Relaxed structures from a DFT study of Zn on Rh's site at the 1/2⟨110⟩ 60° dislocation in Rh (Fm-3m)

They can include metastable forms and reference structures, such as a clean host or a free molecule. Learned potentials proposed many of the starting structures, and made any amorphous part.

The defect in the dipole's cell (Rh629Zn), relaxed in PBEsol with the first 423 atoms held:
630
Lattice="40.6923 0 -0.6684 1.2043 26.2167 0.6924 0 0 8.0214" pbc="T T T"
Rh 19.523 1.009 -0.283
Rh 39.639 9.877 -0.299
Rh 24.29 0.858 -0.246
Rh 25.884 3.016 -0.175
Rh 21.156 3.115 -0.21
Rh 22.783 5.244 -0.15
Rh 38.204 7.618 -0.202
Rh 30.61 3.037 -0.112
Rh 35.337 3.162 -0.056
Rh 27.461 5.187 -0.125
Rh 32.133 5.243 -0.098
Rh 36.815 5.379 -0.078
Rh 24.398 7.395 -0.107
Rh 29.011 7.377 -0.102
Rh 19.806 7.525 -0.113
Rh 33.62 7.463 -0.122
Rh 21.406 9.667 -0.066
Rh 38.6 1.124 0.007
Rh 40.088 3.338 0.003
Rh 22.964 11.813 -0.026
Rh 2.021 7.829 0.24
Rh 0.868 5.543 0.703
Rh 2.701 1.299 0.774
Rh 41.566 23.092 0.764
Rh 7.524 1.367 0.937
Rh 4.237 3.482 0.891
Rh 17.13 1.117 1.041
Rh 12.33 1.321 1.006
Rh 9.119 3.534 1.036
Rh 40.47 7.722 1.049
Rh 21.91 0.917 1.071
Rh 23.523 3.05 1.142
Rh 18.78 3.206 1.115
Rh 13.991 3.427 1.091
Rh 5.761 5.64 1.101
Rh 28.246 3.013 1.191
Rh 25.124 5.201 1.198
Rh 29.797 5.202 1.227
Rh 20.435 5.313 1.179
Rh 34.471 5.305 1.249
Rh 15.682 5.508 1.171
Rh 10.679 5.668 1.161
Rh 22.096 7.448 1.227
Rh 26.704 7.371 1.234
Rh 31.317 7.41 1.23
Rh 35.918 7.533 1.186
Rh 17.535 7.624 1.223
Rh 13.092 7.872 1.235
Rh 32.972 3.09 1.255
Rh 37.709 3.246 1.306
Rh 39.172 5.462 1.281
Rh 8.712 7.89 1.279
Rh 23.683 9.601 1.267
Rh 19.139 9.757 1.275
Rh 14.644 9.988 1.295
Rh 10.167 10.113 1.344
Rh 20.701 11.896 1.32
Rh 16.198 12.118 1.341
Rh 4.257 7.856 1.431
Rh 5.706 10.07 1.444
Rh 7.198 12.293 1.428
Rh 11.697 12.292 1.371
Rh 17.765 14.255 1.383
Rh 13.247 14.443 1.402
Rh 8.709 14.504 1.432
Rh 19.325 16.389 1.43
Rh 14.805 16.59 1.442
Rh 2.382 25.305 1.436
Rh 2.685 12.212 1.54
Rh 4.172 14.444 1.496
Rh 5.676 16.668 1.478
Rh 10.244 16.691 1.451
Rh 20.916 18.511 1.486
Rh 16.405 18.732 1.489
Rh 2.59 18.792 1.498
Rh 7.199 18.879 1.478
Rh 11.812 18.861 1.483
Rh 18.137 20.854 1.539
Rh 4.077 21.012 1.474
Rh 13.427 21.012 1.526
Rh 8.749 21.069 1.501
Rh 5.6 23.218 1.488
Rh 7.151 25.407 1.544
Rh 1.209 9.975 1.613
Rh 19.818 22.943 1.608
Rh 15.054 23.141 1.586
Rh 10.326 23.24 1.551
Rh 11.919 25.398 1.622
Rh 21.478 25.03 1.687
Rh 16.687 25.248 1.658
Rh 0.304 1.219 2.051
Rh 1.797 3.434 2.077
Rh 40.692 25.222 2.07
Rh 5.11 1.342 2.204
Rh 9.931 1.367 2.315
Rh 6.673 3.512 2.323
Rh 3.327 5.594 2.303
Rh 41.111 12.137 2.288
Rh 24.29 0.858 2.428
Rh 19.523 1.009 2.391
Rh 14.732 1.227 2.363
Rh 16.392 3.313 2.441
Rh 11.568 3.517 2.406
Rh 39.639 9.877 2.374
Rh 25.884 3.016 2.499
Rh 21.156 3.115 2.464
Rh 22.783 5.244 2.524
Rh 27.461 5.187 2.549
Rh 18.073 5.403 2.511
Rh 13.223 5.612 2.504
Rh 8.193 5.663 2.482
Rh 38.204 7.618 2.472
Rh 30.61 3.037 2.562
Rh 35.337 3.162 2.617
Rh 32.133 5.243 2.576
Rh 36.815 5.379 2.596
Rh 24.398 7.395 2.567
Rh 29.011 7.377 2.572
Rh 19.806 7.525 2.561
Rh 33.62 7.463 2.552
Rh 15.296 7.746 2.563
Rh 10.905 7.923 2.589
Rh 21.406 9.667 2.608
Rh 16.886 9.868 2.619
Rh 22.964 11.813 2.648
Rh 38.6 1.124 2.681
Rh 40.088 3.338 2.677
Rh 6.492 7.859 2.666
Rh 7.936 10.096 2.723
Rh 12.404 10.082 2.652
Rh 18.446 12.002 2.666
Rh 13.949 12.223 2.691
Rh 9.446 12.31 2.731
Rh 20.013 14.139 2.709
Rh 15.511 14.36 2.73
Rh 4.946 12.263 2.812
Rh 6.442 14.485 2.795
Rh 10.978 14.492 2.751
Rh 17.072 16.499 2.775
Rh 3.393 16.621 2.843
Rh 7.96 16.694 2.798
Rh 12.528 16.655 2.783
Rh 18.676 18.633 2.826
Rh 4.893 18.845 2.82
Rh 14.114 18.809 2.823
Rh 9.506 18.885 2.816
Rh 1.739 20.95 2.801
Rh 6.413 21.054 2.822
Rh 3.238 23.165 2.794
Rh 4.764 25.371 2.82
Rh 2.021 7.829 2.913
Rh 3.464 10.04 2.855
Rh 1.901 14.385 2.884
Rh 20.527 20.749 2.879
Rh 15.775 20.943 2.871
Rh 11.086 21.055 2.852
Rh 17.43 23.051 2.935
Rh 7.963 23.243 2.859
Rh 12.687 23.206 2.908
Rh 9.538 25.418 2.928
Rh 19.08 25.14 3.009
Rh 14.3 25.339 2.979
Rh 2.701 1.299 3.447
Rh 0.868 5.543 3.376
Rh 41.566 23.092 3.438
Rh 7.524 1.367 3.611
Rh 4.237 3.482 3.565
Rh 21.91 0.917 3.744
Rh 17.13 1.117 3.714
Rh 12.33 1.321 3.679
Rh 9.119 3.534 3.71
Rh 40.47 7.722 3.722
Rh 23.523 3.05 3.816
Rh 18.78 3.206 3.788
Rh 13.991 3.427 3.765
Rh 15.682 5.508 3.845
Rh 5.761 5.64 3.775
Rh 10.679 5.668 3.835
Rh 28.247 3.013 3.864
Rh 32.972 3.09 3.929
Rh 25.124 5.201 3.871
Rh 29.797 5.202 3.901
Rh 20.435 5.313 3.852
Rh 34.471 5.305 3.923
Rh 22.096 7.448 3.901
Rh 26.704 7.371 3.908
Rh 31.317 7.41 3.904
Rh 35.918 7.533 3.86
Rh 17.535 7.624 3.897
Rh 13.092 7.872 3.909
Rh 23.683 9.601 3.941
Rh 19.139 9.757 3.949
Rh 37.709 3.246 3.98
Rh 39.172 5.462 3.955
Rh 8.712 7.89 3.953
Rh 14.644 9.988 3.969
Rh 10.167 10.113 4.018
Rh 20.7 11.896 3.994
Rh 16.198 12.118 4.015
Rh 11.697 12.292 4.044
Rh 4.257 7.856 4.105
Rh 5.706 10.07 4.117
Rh 7.198 12.293 4.102
Rh 17.765 14.255 4.057
Rh 13.247 14.443 4.076
Rh 8.709 14.504 4.106
Rh 19.325 16.389 4.104
Rh 14.805 16.59 4.116
Rh 10.244 16.691 4.125
Rh 4.077 21.012 4.148
Rh 2.382 25.305 4.11
Rh 2.685 12.212 4.213
Rh 4.172 14.444 4.17
Rh 5.676 16.668 4.152
Rh 20.916 18.511 4.16
Rh 16.405 18.732 4.162
Rh 2.59 18.792 4.172
Rh 7.199 18.879 4.152
Rh 11.812 18.861 4.156
Rh 18.137 20.854 4.213
Rh 13.427 21.012 4.2
Rh 8.749 21.069 4.175
Rh 5.6 23.218 4.161
Rh 10.326 23.24 4.225
Rh 7.151 25.407 4.217
Rh 1.209 9.975 4.286
Rh 19.818 22.943 4.282
Rh 15.054 23.141 4.26
Rh 16.687 25.248 4.332
Rh 11.919 25.398 4.295
Rh 21.478 25.03 4.36
Rh 0.304 1.219 4.725
Rh 40.692 25.222 4.744
Rh 1.797 3.434 4.751
Rh 5.11 1.342 4.877
Rh 14.732 1.227 5.036
Rh 9.931 1.367 4.989
Rh 6.672 3.512 4.996
Rh 3.327 5.594 4.977
Rh 39.639 9.877 5.048
Rh 41.111 12.137 4.962
Rh 24.29 0.858 5.102
Rh 19.523 1.009 5.065
Rh 21.156 3.115 5.138
Rh 16.392 3.313 5.115
Rh 11.568 3.517 5.079
Rh 38.204 7.618 5.146
Rh 25.884 3.016 5.173
Rh 30.61 3.037 5.236
Rh 22.783 5.244 5.198
Rh 27.461 5.187 5.223
Rh 32.133 5.243 5.25
Rh 18.073 5.403 5.184
Rh 13.223 5.612 5.177
Rh 8.193 5.663 5.156
Rh 24.398 7.395 5.241
Rh 29.011 7.377 5.246
Rh 19.806 7.525 5.234
Rh 33.62 7.463 5.226
Rh 15.296 7.746 5.237
Rh 35.337 3.162 5.291
Rh 40.088 3.338 5.35
Rh 36.815 5.379 5.27
Rh 6.492 7.859 5.34
Rh 10.905 7.923 5.263
Rh 21.406 9.667 5.282
Rh 16.886 9.868 5.293
Rh 12.404 10.082 5.325
Rh 22.964 11.813 5.321
Rh 18.446 12.002 5.34
Rh 38.6 1.124 5.354
Rh 7.936 10.096 5.397
Rh 13.949 12.223 5.365
Rh 9.446 12.31 5.404
Rh 20.013 14.139 5.382
Rh 15.511 14.36 5.403
Rh 10.978 14.492 5.425
Rh 17.072 16.499 5.448
Rh 3.464 10.04 5.529
Rh 4.946 12.263 5.486
Rh 6.442 14.485 5.469
Rh 3.393 16.621 5.517
Rh 7.96 16.694 5.472
Rh 12.528 16.655 5.456
Rh 18.676 18.633 5.5
Rh 4.893 18.845 5.494
Rh 14.114 18.809 5.497
Rh 9.506 18.885 5.49
Rh 1.739 20.95 5.475
Rh 15.775 20.943 5.544
Rh 6.413 21.054 5.496
Rh 11.086 21.055 5.526
Rh 3.238 23.165 5.468
Rh 7.963 23.243 5.533
Rh 4.764 25.371 5.494
Rh 2.021 7.829 5.587
Rh 1.901 14.385 5.557
Rh 20.527 20.749 5.552
Rh 17.43 23.051 5.608
Rh 12.687 23.206 5.582
Rh 9.538 25.418 5.602
Rh 19.08 25.14 5.682
Rh 14.3 25.339 5.653
Rh 0.868 5.543 6.05
Rh 2.701 1.299 6.121
Rh 41.566 23.092 6.112
Rh 4.237 3.482 6.239
Rh 7.524 1.367 6.284
Rh 21.91 0.917 6.418
Rh 17.13 1.117 6.388
Rh 12.33 1.321 6.353
Rh 13.991 3.427 6.438
Rh 9.119 3.534 6.383
Rh 5.761 5.64 6.449
Rh 40.47 7.722 6.396
Rh 23.523 3.05 6.489
Rh 28.247 3.013 6.538
Rh 18.78 3.206 6.462
Rh 25.124 5.201 6.545
Rh 20.435 5.313 6.526
Rh 15.682 5.508 6.518
Rh 10.679 5.668 6.509
Rh 35.918 7.533 6.533
Rh 32.972 3.09 6.603
Rh 29.797 5.202 6.575
Rh 34.471 5.305 6.596
Rh 39.172 5.462 6.629
Rh 22.096 7.448 6.574
Rh 26.704 7.371 6.581
Rh 31.317 7.41 6.577
Rh 17.535 7.624 6.571
Rh 8.712 7.89 6.627
Rh 13.092 7.872 6.583
Rh 23.683 9.601 6.614
Rh 19.139 9.757 6.622
Rh 14.644 9.988 6.643
Rh 37.709 3.246 6.654
Rh 10.167 10.113 6.691
Rh 20.701 11.896 6.667
Rh 16.198 12.118 6.689
Rh 11.697 12.292 6.718
Rh 17.765 14.255 6.731
Rh 4.257 7.856 6.778
Rh 5.706 10.071 6.791
Rh 7.198 12.293 6.775
Rh 4.172 14.444 6.843
Rh 13.247 14.443 6.75
Rh 8.709 14.504 6.78
Rh 19.325 16.389 6.778
Rh 14.805 16.59 6.79
Rh 5.676 16.668 6.826
Rh 10.244 16.691 6.799
Rh 20.916 18.511 6.834
Rh 16.405 18.732 6.836
Rh 2.59 18.792 6.846
Rh 7.199 18.879 6.826
Rh 11.812 18.861 6.83
Rh 4.077 21.012 6.821
Rh 8.749 21.069 6.848
Rh 5.6 23.218 6.835
Rh 2.382 25.305 6.784
Rh 2.685 12.212 6.887
Rh 18.137 20.854 6.886
Rh 13.427 21.012 6.874
Rh 15.054 23.141 6.934
Rh 10.326 23.24 6.898
Rh 7.151 25.407 6.891
Rh 1.209 9.975 6.96
Rh 19.818 22.943 6.956
Rh 21.478 25.03 7.035
Rh 16.687 25.248 7.006
Rh 11.919 25.398 6.969
Rh 0.304 1.219 7.398
Rh 1.797 3.434 7.424
Rh 40.692 25.222 7.417
Rh 5.11 1.342 7.551
Rh 41.111 12.137 7.635
Rh 14.732 1.227 7.71
Rh 9.931 1.367 7.662
Rh 6.672 3.512 7.67
Rh 3.327 5.594 7.651
Rh 16.392 3.313 7.788
Rh 11.568 3.517 7.753
Rh 8.193 5.663 7.829
Rh 18.073 5.403 7.858
Rh 13.223 5.612 7.851
Rh 15.296 7.746 7.911
Rh 10.905 7.924 7.936
Rh 6.492 7.859 8.014
Rh 16.886 9.868 7.967
Rh 12.404 10.082 7.999
Rh 18.446 12.002 8.014
Rh 13.949 12.223 8.038
Rh 7.936 10.096 8.07
Rh 9.446 12.31 8.078
Rh 20.013 14.139 8.057
Rh 15.511 14.36 8.078
Rh 6.442 14.485 8.143
Rh 10.978 14.492 8.1
Rh 17.072 16.499 8.123
Rh 7.96 16.694 8.146
Rh 12.528 16.655 8.131
Rh 1.739 20.95 8.149
Rh 3.238 23.165 8.142
Rh 3.464 10.04 8.202
Rh 4.946 12.263 8.16
Rh 1.901 14.385 8.232
Rh 3.393 16.621 8.191
Rh 18.676 18.633 8.174
Rh 4.893 18.845 8.168
Rh 14.114 18.809 8.171
Rh 9.506 18.885 8.164
Rh 20.527 20.749 8.227
Rh 15.775 20.943 8.219
Rh 6.413 21.054 8.171
Rh 11.086 21.055 8.2
Rh 7.963 23.243 8.207
Rh 4.764 25.371 8.168
Rh 17.43 23.051 8.283
Rh 12.687 23.206 8.256
Rh 14.3 25.339 8.327
Rh 9.538 25.418 8.276
Rh 19.08 25.14 8.357
Rh 29.06 0.847 -0.163
Rh 35.099 9.698 -0.174
Rh 36.579 11.95 -0.239
Rh 33.828 0.949 -0.059
Rh 25.967 9.566 -0.076
Rh 30.534 9.586 -0.103
Rh 27.505 11.756 -0.056
Rh 32.038 11.812 -0.121
Rh 29.012 13.957 -0.053
Rh 24.514 13.965 0.006
Rh 26.047 16.143 0.033
Rh 23.121 18.385 0.142
Rh 27.505 18.367 0.101
Rh 25.537 20.589 0.219
Rh 30.44 20.618 0.284
Rh 27.091 22.724 0.343
Rh 22.219 22.829 0.286
Rh 23.88 24.935 0.371
Rh 28.688 24.889 0.444
Rh 31.982 22.755 0.503
Rh 33.508 24.954 0.609
Rh 35.35 20.713 0.692
Rh 36.817 22.919 0.707
Rh 38.303 25.132 0.702
Rh 40.089 20.876 0.786
Rh 40.324 14.307 0.939
Rh 38.696 18.639 0.899
Rh 38.846 12.044 1.028
Rh 37.26 16.38 0.997
Rh 26.673 0.837 1.124
Rh 37.373 9.781 1.107
Rh 35.792 14.12 1.086
Rh 34.157 18.436 1.067
Rh 31.446 0.883 1.232
Rh 32.818 9.633 1.206
Rh 34.311 11.867 1.162
Rh 31.266 13.989 1.234
Rh 32.743 16.196 1.183
Rh 36.212 1.033 1.312
Rh 28.25 9.56 1.251
Rh 25.233 11.763 1.298
Rh 29.768 11.766 1.254
Rh 26.765 13.947 1.32
Rh 28.277 16.161 1.326
Rh 22.262 14.034 1.359
Rh 23.809 16.174 1.399
Rh 29.709 18.404 1.411
Rh 1.111 16.557 1.545
Rh 25.306 18.332 1.465
Rh 22.986 20.644 1.547
Rh 28.009 20.595 1.576
Rh 24.641 22.739 1.646
Rh 29.54 22.742 1.735
Rh 26.279 24.888 1.736
Rh 32.899 20.657 1.794
Rh 31.104 24.908 1.859
Rh 34.416 22.825 1.982
Rh 35.908 25.037 2.001
Rh 37.732 20.796 2.1
Rh 39.195 23.009 2.076
Rh 40.983 18.722 2.192
Rh 38.059 14.213 2.344
Rh 39.529 16.475 2.265
Rh 36.418 18.542 2.304
Rh 36.581 11.948 2.434
Rh 34.994 16.29 2.417
Rh 29.06 0.845 2.512
Rh 35.099 9.7 2.502
Rh 33.528 14.036 2.506
Rh 33.828 0.95 2.615
Rh 25.966 9.565 2.598
Rh 30.534 9.585 2.571
Rh 27.501 11.75 2.618
Rh 32.037 11.805 2.552
Rh 29.014 13.96 2.621
Rh 30.508 16.182 2.601
Rh 31.937 18.389 2.615
Rh 24.514 13.964 2.679
Rh 26.046 16.14 2.707
Rh 21.569 16.269 2.756
Rh 23.123 18.386 2.817
Rh 27.496 18.367 2.778
Rh 25.522 20.589 2.895
Rh 30.449 20.611 2.959
Rh 27.087 22.722 3.018
Rh 22.219 22.83 2.96
Rh 23.88 24.935 3.045
Rh 28.687 24.885 3.116
Rh 31.979 22.764 3.179
Rh 33.51 24.955 3.282
Rh 35.35 20.712 3.361
Rh 36.817 22.92 3.381
Rh 38.303 25.132 3.376
Rh 40.087 20.875 3.46
Rh 40.324 14.306 3.613
Rh 38.679 18.639 3.57
Rh 38.846 12.044 3.701
Rh 37.262 16.377 3.667
Rh 26.673 0.837 3.797
Rh 37.374 9.781 3.781
Rh 34.308 11.879 3.835
Rh 35.796 14.119 3.756
Rh 34.182 18.428 3.766
Rh 31.446 0.884 3.906
Rh 28.25 9.56 3.925
Rh 32.819 9.633 3.88
Rh 29.768 11.769 3.927
Rh 31.266 13.99 3.909
Rh 32.746 16.217 3.859
Rh 36.211 1.034 3.986
Rh 25.233 11.763 3.972
Rh 26.766 13.946 3.993
Rh 22.262 14.034 4.033
Rh 28.277 16.161 4.002
Rh 23.809 16.176 4.074
Rh 25.318 18.329 4.141
Rh 29.718 18.399 4.07
Rh 1.111 16.557 4.219
Rh 22.983 20.645 4.222
Rh 28.011 20.592 4.248
Rh 24.641 22.739 4.321
Rh 29.538 22.738 4.408
Rh 26.28 24.889 4.411
Rh 32.906 20.662 4.469
Rh 31.102 24.908 4.532
Rh 34.42 22.825 4.656
Rh 35.908 25.037 4.675
Rh 37.736 20.796 4.775
Rh 39.196 23.009 4.75
Rh 39.528 16.476 4.939
Rh 40.98 18.722 4.863
Rh 38.058 14.213 5.019
Rh 36.428 18.538 4.983
Rh 36.58 11.95 5.108
Rh 35.003 16.276 5.085
Rh 29.061 0.846 5.186
Rh 30.534 9.586 5.245
Rh 35.099 9.699 5.173
Rh 32.037 11.808 5.227
Rh 33.529 14.035 5.174
Rh 33.829 0.95 5.289
Rh 25.966 9.565 5.272
Rh 27.501 11.751 5.29
Rh 29.014 13.962 5.296
Rh 30.511 16.188 5.284
Rh 31.957 18.4 5.291
Rh 24.514 13.964 5.354
Rh 26.045 16.139 5.382
Rh 21.569 16.269 5.429
Rh 23.122 18.386 5.49
Rh 27.503 18.367 5.457
Rh 25.527 20.589 5.567
Rh 30.453 20.612 5.636
Rh 22.219 22.829 5.634
Rh 27.091 22.72 5.692
Rh 23.88 24.935 5.719
Rh 28.687 24.888 5.79
Rh 31.981 22.766 5.858
Rh 35.343 20.707 6.038
Rh 33.509 24.954 5.956
Rh 38.303 25.131 6.05
Rh 40.089 20.877 6.134
Rh 36.818 22.919 6.054
Rh 38.695 18.639 6.247
Rh 40.324 14.307 6.286
Rh 37.26 16.381 6.343
Rh 38.845 12.044 6.375
Rh 35.793 14.118 6.433
Rh 34.211 18.404 6.429
Rh 26.673 0.838 6.471
Rh 37.373 9.782 6.455
Rh 34.311 11.867 6.51
Rh 32.752 16.208 6.529
Rh 31.446 0.884 6.58
Rh 28.25 9.561 6.599
Rh 32.818 9.634 6.553
Rh 25.234 11.764 6.646
Rh 29.769 11.767 6.6
Rh 31.266 13.99 6.582
Rh 36.21 1.032 6.659
Rh 26.765 13.946 6.666
Rh 22.262 14.034 6.707
Rh 23.808 16.174 6.747
Rh 28.278 16.162 6.678
Rh 29.737 18.396 6.746
Rh 25.306 18.332 6.812
Rh 1.11 16.557 6.892
Rh 22.987 20.644 6.895
Rh 28.026 20.594 6.924
Rh 24.642 22.738 6.995
Rh 32.905 20.636 7.145
Rh 29.537 22.749 7.079
Rh 26.279 24.889 7.084
Rh 31.104 24.908 7.207
Rh 34.415 22.819 7.328
Rh 35.902 25.032 7.349
Rh 37.732 20.794 7.449
Rh 39.195 23.009 7.424
Rh 40.982 18.722 7.539
Rh 39.527 16.476 7.613
Rh 38.058 14.214 7.692
Rh 36.426 18.539 7.664
Rh 34.996 16.283 7.77
Rh 33.526 14.04 7.85
Rh 30.508 16.173 7.955
Zn 31.933 18.409 7.965
Rh 21.568 16.268 8.103
